Relaxed structures from a DFT study of gaseous ZrCl(NH2)3; name: triamidochlorozirconium

They can include metastable forms and fragments. An ion may have rearranged or come apart. Learned potentials proposed many of the starting structures.

The neutral form of ZrCl(NH2)3 (1 Cl, 6 H, 3 N and 1 Zr atoms, singlet), relaxed in ωB97X-D3(BJ):
11
pbc="F F F"
Zr -0.338 0.347 0.077
Cl -1.979 2.038 0.464
N 0.118 -0.645 1.787
H 1.043 -0.798 2.163
H -0.567 -0.985 2.452
N -0.978 -1.033 -1.267
H -0.983 -2.035 -1.139
H -1.429 -0.811 -2.146
N 1.388 1.133 -0.644
H 1.831 1.971 -0.287
H 1.894 0.816 -1.459

The cation of ZrCl(NH2)3 (1 Cl, 6 H, 3 N and 1 Zr atoms, charge +1, doublet), relaxed in ωB97X-D3(BJ):
11
pbc="F F F"
Zr -0.602 0.207 0.15
Cl -2.147 1.932 0.13
N -0.057 -0.568 1.895
H -0.242 -0.158 2.807
H 0.368 -1.478 2.04
N -0.677 -1.118 -1.339
H -1.194 -1.003 -2.206
H -0.273 -2.05 -1.335
N 1.28 1.236 -0.572
H 1.304 2.077 -1.156
H 2.24 0.922 -0.415

The anion of ZrCl(NH2)3 (1 Cl, 6 H, 3 N and 1 Zr atoms, charge -1, doublet), relaxed in ωB97X-D3(BJ):
11
pbc="F F F"
Zr -0.332 0.347 0.018
Cl -1.146 2.547 0.987
N -0.674 -0.672 1.841
H -1.083 -0.179 2.625
H -0.236 -1.516 2.183
N -0.324 -1.391 -1.167
H -0.832 -2.238 -0.949
H -0.038 -1.426 -2.136
N 1.234 1.302 -1.037
H 2.115 0.915 -1.347
H 1.314 2.311 -1.017
